Relaxed structures: Im-3m Ta(110) on Fd-3m ZnGa2O4(110)

6 cells of Ta(110) on 1 of ZnGa2O4(110), with [1-1-1] along [1-10]; the film is strained by +3.1% and +3.1% in the plane and −3.4% along its normal. The learned potential PET-MAD placed the film on the substrate, for up to three pairs of terminations. DFT then relaxed up to 6 Å on each side of the interface, with the rest of the substrate held and the rest of the film rigid, and the same atoms of each slab alone.

The interface (Ga28O56Ta30Zn14), relaxed in r2SCAN+rVV10:
128
Lattice="5.8848 0 0 0 8.3223 0 0 0 44.8" pbc="T T F"
O 2.953 4.869 6.919
O 2.944 1.288 7.299
Ga 2.947 3.179 7.342
Zn 2.944 6.181 8.313
O 1.428 7.407 8.623
O 4.459 7.407 8.623
Ga 1.605 0.915 8.701
Ga 4.281 0.913 8.704
O 1.551 2.928 8.668
O 4.336 2.924 8.674
Zn 0 3.943 8.926
O 0.002 0.962 9.808
Ga 0.002 7.223 9.881
O 2.943 1.165 10.073
Ga 2.942 3.124 10.154
O 2.942 5.07 10.184
O 0.001 5.299 10.196
Zn 0 2.032 11.518
Ga 1.485 5.237 11.536
Ga 4.399 5.237 11.536
O 1.31 7.183 11.52
O 4.574 7.184 11.522
O 1.576 3.222 11.555
O 4.307 3.221 11.555
Zn 2.942 8.228 11.595
O 2.942 5.106 12.865
O 0 5.296 12.865
Ga 2.942 3.121 12.999
Ga 0 7.282 12.999
O 0 0.945 13.134
O 2.942 1.135 13.134
Ga 1.471 1.04 14.471
Ga 4.414 1.04 14.471
O 1.605 3.026 14.471
O 4.279 3.026 14.471
Zn 0 4.161 14.471
Zn 2.942 6.242 14.471
O 1.337 7.377 14.471
O 4.548 7.377 14.471
O 0 0.945 15.808
O 2.942 1.135 15.808
Ga 2.942 3.121 15.942
Ga 0 7.282 15.942
O 2.942 5.106 16.076
O 0 5.296 16.076
Zn 2.942 0 17.413
Zn 0 2.081 17.413
O 1.605 3.216 17.413
O 4.279 3.216 17.413
Ga 1.471 5.202 17.413
Ga 4.414 5.202 17.413
O 1.337 7.187 17.413
O 4.548 7.187 17.413
O 2.942 5.106 18.75
O 0 5.296 18.75
Ga 2.942 3.121 18.884
Ga 0 7.282 18.884
O 0 0.945 19.019
O 2.942 1.135 19.019
Ga 1.471 1.04 20.355
Ga 4.414 1.04 20.355
O 1.605 3.026 20.355
O 4.279 3.026 20.355
Zn 0 4.161 20.355
Zn 2.942 6.242 20.355
O 1.337 7.377 20.355
O 4.548 7.377 20.355
O 0 0.945 21.692
O 2.942 1.135 21.692
Ga 2.942 3.121 21.827
Ga 0 7.282 21.827
O 2.942 5.106 21.961
O 0 5.296 21.961
O 1.591 3.196 23.215
O 4.3 3.207 23.24
Zn 5.876 2.053 23.313
Ga 1.441 5.213 23.304
Ga 4.421 5.202 23.291
O 1.31 7.195 23.335
Zn 2.956 8.274 23.27
O 4.557 7.167 23.357
Ga 2.947 3.064 24.612
O 2.916 5.103 24.564
O 5.849 5.272 24.702
O 5.805 0.887 24.941
O 3.093 1.077 24.947
Ga 5.844 7.194 24.946
Ga 1.514 0.978 25.942
O 1.437 2.934 25.859
Zn 3.024 6.391 25.956
O 4.09 3.198 26.111
O 1.414 7.419 26.239
Ga 4.57 1.221 26.479
O 4.6 7.361 26.527
Zn 5.718 4.282 26.579
Ga 2.496 3.485 27.292
O 1.875 1.015 27.809
O 2.649 5.609 27.785
Ta 2.005 7.437 28.692
Ta 5.082 7.438 28.682
Ta 0.188 1.865 28.961
Ta 1.021 4.682 29.105
Ta 4.083 4.743 29.109
Ta 3.215 1.865 29.179
Ta 1.158 0.509 31.201
Ta 4.145 0.466 31.223
Ta 5.106 3.275 31.222
Ta 0.159 6.127 31.193
Ta 2.142 3.319 31.273
Ta 3.122 6.112 31.251
Ta 0.2 1.923 33.469
Ta 3.143 1.923 33.469
Ta 1.181 4.697 33.469
Ta 4.123 4.697 33.469
Ta 2.162 7.471 33.469
Ta 5.104 7.471 33.469
Ta 1.187 0.538 35.765
Ta 4.129 0.538 35.765
Ta 2.167 3.313 35.765
Ta 5.11 3.313 35.765
Ta 0.206 6.087 35.765
Ta 3.148 6.087 35.765
Ta 0.213 1.927 37.884
Ta 3.155 1.927 37.884
Ta 1.194 4.702 37.884
Ta 4.136 4.702 37.884
Ta 2.174 7.476 37.884
Ta 5.117 7.476 37.884

The strained slab of Im-3m Ta(110) alone (Ta30), relaxed in r2SCAN+rVV10:
30
Lattice="5.8848 0 0 0 8.3223 0 0 0 22.4" pbc="T T F"
Ta 0.164 1.877 6.822
Ta 3.106 1.877 6.821
Ta 1.145 4.65 6.821
Ta 4.087 4.652 6.822
Ta 2.125 7.426 6.822
Ta 5.067 7.425 6.821
Ta 1.145 0.49 8.955
Ta 4.087 0.49 8.954
Ta 2.125 3.264 8.954
Ta 5.068 3.264 8.954
Ta 0.164 6.038 8.954
Ta 3.106 6.038 8.954
Ta 0.161 1.875 11.199
Ta 3.103 1.875 11.199
Ta 1.142 4.649 11.199
Ta 4.084 4.649 11.199
Ta 2.123 7.423 11.199
Ta 5.065 7.423 11.199
Ta 1.147 0.49 13.495
Ta 4.09 0.49 13.495
Ta 2.128 3.265 13.495
Ta 5.071 3.265 13.495
Ta 0.167 6.039 13.495
Ta 3.109 6.039 13.495
Ta 0.173 1.879 15.614
Ta 3.116 1.879 15.614
Ta 1.154 4.654 15.614
Ta 4.097 4.654 15.614
Ta 2.135 7.428 15.614
Ta 5.077 7.428 15.614
